Relaxed surfaces of InVO4 (Cmcm)

Miller indices refer to the conventional cell with roughly a = 5.7 Å, b = 8.5 Å, c = 6.6 Å. A slab's termination, or an adsorbate's site, needn't be the most stable one. Unless it was free, the lattice is the bulk crystal's, which may come from another functional.

A (011) slab with H added as an adsorbate (1 H, 6 In, 24 O and 6 V atoms, net moment 1 μB), relaxed in r2SCAN+rVV10 with the first 19 atoms held:
37
Lattice="5.7433 0 0 0 10.716 0 0 0 22.1397" pbc="T T F"
O 0 4.864 6.019
O 0 10.493 5.977
O 1.389 2.301 6.128
O 4.354 2.301 6.128
V 0 1.447 6.601
In 2.872 3.2 7.248
In 0 8.913 7.173
V 0 5.257 7.546
O 0 6.989 7.643
O 0 1.399 8.283
O 1.506 4.578 8.274
O 4.237 4.578 8.274
O 1.415 9.583 8.601
O 4.328 9.583 8.601
O 2.872 1.739 8.781
O 2.872 7.207 8.783
V 2.872 8.808 9.219
In 0 0 9.82
In 2.872 5.358 9.82
V 2.871 1.887 10.428
O 2.872 3.491 10.871
O 2.873 9 10.867
O 1.403 1.117 11.059
O 4.338 1.116 11.057
O 0.001 3.849 11.166
O 1.512 6.22 11.268
O 4.234 6.22 11.267
O 0.004 9.235 11.359
V 0.001 5.406 11.826
In 2.874 7.475 12.317
In 5.741 2.119 12.381
V 0.003 9.09 13.011
O 0 5.296 13.419
O 1.372 8.251 13.524
O 4.377 8.255 13.524
O 0.006 0.117 13.652
H 5.666 0.256 14.602

A (011) slab with H added as an adsorbate (1 H, 6 In, 24 O and 6 V atoms, net moment 1 μB), relaxed in r2SCAN+rVV10 with the first 19 atoms held:
37
Lattice="5.7433 0 0 0 10.716 0 0 0 22.1397" pbc="T T F"
O 0 4.864 6.019
O 0 10.493 5.977
O 1.389 2.301 6.128
O 4.354 2.301 6.128
V 0 1.447 6.601
In 2.872 3.2 7.248
In 0 8.913 7.173
V 0 5.257 7.546
O 0 6.989 7.643
O 0 1.399 8.283
O 1.506 4.578 8.274
O 4.237 4.578 8.274
O 1.415 9.583 8.601
O 4.328 9.583 8.601
O 2.872 1.739 8.781
O 2.872 7.207 8.783
V 2.872 8.808 9.219
In 0 0 9.82
In 2.872 5.358 9.82
V 2.875 1.895 10.43
O 2.873 3.506 10.862
O 2.833 9.011 10.869
O 1.408 1.126 11.049
O 4.338 1.121 11.06
O 1.493 6.223 11.238
O 4.229 6.212 11.289
O 5.716 9.203 11.328
O 5.742 3.843 11.477
V 0.006 5.458 11.895
In 2.859 7.494 12.294
In 0.009 1.95 12.517
V 5.649 9.183 12.999
O 0.072 5.64 13.508
O 4.205 8.461 13.515
O 0.081 0.009 13.582
O 1.245 8 13.603
H 0.781 7.137 13.805

A (011) slab with H added as an adsorbate (1 H, 6 In, 24 O and 6 V atoms, net moment 1 μB), relaxed in r2SCAN+rVV10 with the first 19 atoms held:
37
Lattice="5.7433 0 0 0 10.716 0 0 0 22.1397" pbc="T T F"
O 0 4.864 6.019
O 0 10.493 5.977
O 1.389 2.301 6.128
O 4.354 2.301 6.128
V 0 1.447 6.601
In 2.872 3.2 7.248
In 0 8.913 7.173
V 0 5.257 7.546
O 0 6.989 7.643
O 0 1.399 8.283
O 1.506 4.578 8.274
O 4.237 4.578 8.274
O 1.415 9.583 8.601
O 4.328 9.583 8.601
O 2.872 1.739 8.781
O 2.872 7.207 8.783
V 2.872 8.808 9.219
In 0 0 9.82
In 2.872 5.358 9.82
V 2.87 1.893 10.429
O 2.86 3.502 10.866
O 2.883 9.008 10.868
O 1.406 1.117 11.052
O 4.332 1.116 11.055
O 1.456 6.225 11.212
O 5.707 3.836 11.345
O 4.187 6.23 11.321
O 0.013 9.204 11.35
V 5.719 5.432 11.877
In 2.788 7.468 12.279
In 5.742 2.019 12.464
V 0.066 9.218 13.017
O 0.042 5.482 13.471
O 0.052 0.053 13.581
O 4.249 8.339 13.616
O 1.453 8.381 13.56
H 3.738 8.785 14.303

A (011) slab (6 In, 24 O and 6 V atoms), relaxed in r2SCAN+rVV10 with the first 19 atoms held:
36
Lattice="5.7433 0 0 0 10.716 0 0 0 22.1397" pbc="T T F"
O 0 4.864 6.019
O 0 10.493 5.977
O 1.389 2.301 6.128
O 4.354 2.301 6.128
V 0 1.447 6.601
In 2.872 3.2 7.248
In 0 8.913 7.173
V 0 5.257 7.546
O 0 6.989 7.643
O 0 1.399 8.283
O 1.506 4.578 8.274
O 4.237 4.578 8.274
O 1.415 9.583 8.601
O 4.328 9.583 8.601
O 2.872 1.739 8.781
O 2.872 7.207 8.783
V 2.872 8.808 9.219
In 0 0 9.82
In 2.872 5.358 9.82
V 2.871 1.907 10.421
O 2.872 3.508 10.857
O 2.871 8.974 10.86
O 1.414 1.133 11.04
O 4.326 1.131 11.04
O 1.507 6.141 11.366
O 4.237 6.141 11.366
O 5.742 9.323 11.361
O 5.742 3.729 11.988
V 0 5.461 12.092
In 2.871 7.517 12.394
In 5.742 1.805 12.466
V 5.743 9.275 13.043
O 1.389 8.42 13.513
O 4.353 8.42 13.514
O 0.001 5.851 13.62
O 0.001 0.228 13.668

A (011) slab (6 In, 24 O and 6 V atoms), relaxed in HSE06+D4 with the first 19 atoms held:
36
Lattice="5.7433 0 0 0 10.716 0 0 0 22.1397" pbc="T T F"
O 0 4.864 6.019
O 0 10.493 5.977
O 1.389 2.301 6.128
O 4.354 2.301 6.128
V 0 1.447 6.601
In 2.872 3.2 7.248
In 0 8.913 7.173
V 0 5.257 7.546
O 0 6.989 7.643
O 0 1.399 8.283
O 1.506 4.578 8.274
O 4.237 4.578 8.274
O 1.415 9.583 8.601
O 4.328 9.583 8.601
O 2.872 1.739 8.781
O 2.872 7.207 8.783
V 2.872 8.808 9.219
In 0 0 9.82
In 2.872 5.358 9.82
V 2.872 1.908 10.403
O 2.872 3.496 10.823
O 2.872 8.96 10.84
O 1.418 1.149 11.02
O 4.325 1.149 11.02
O 1.505 6.119 11.379
O 4.239 6.119 11.379
O 0 9.335 11.357
O 0 3.731 12.034
V 0 5.451 12.103
In 0 1.802 12.442
In 2.872 7.512 12.383
V 0 9.276 13.023
O 1.382 8.426 13.476
O 4.362 8.426 13.476
O 0 0.222 13.633
O 0 5.845 13.611

A (011) slab with H added as an adsorbate (1 H, 6 In, 24 O and 6 V atoms, net moment 1 μB), relaxed in HSE06+D4 with the first 19 atoms held:
37
Lattice="5.7433 0 0 0 10.716 0 0 0 22.1397" pbc="T T F"
O 0 4.864 6.019
O 0 10.493 5.977
O 1.389 2.301 6.128
O 4.354 2.301 6.128
V 0 1.447 6.601
In 2.872 3.2 7.248
In 0 8.913 7.173
V 0 5.257 7.546
O 0 6.989 7.643
O 0 1.399 8.283
O 1.506 4.578 8.274
O 4.237 4.578 8.274
O 1.415 9.583 8.601
O 4.328 9.583 8.601
O 2.872 1.739 8.781
O 2.872 7.207 8.783
V 2.872 8.808 9.219
In 0 0 9.82
In 2.872 5.358 9.82
V 2.874 1.895 10.413
O 2.873 3.491 10.832
O 2.835 8.993 10.851
O 1.414 1.134 11.03
O 4.333 1.132 11.038
O 1.495 6.208 11.246
O 4.229 6.199 11.296
O 5.718 9.225 11.341
O 5.742 3.859 11.504
V 0.007 5.46 11.901
In 2.862 7.487 12.283
In 0.009 1.944 12.499
V 5.644 9.187 12.995
O 0.072 5.647 13.495
O 4.211 8.457 13.488
O 1.246 8.007 13.579
O 0.066 10.708 13.585
H 0.792 7.152 13.801
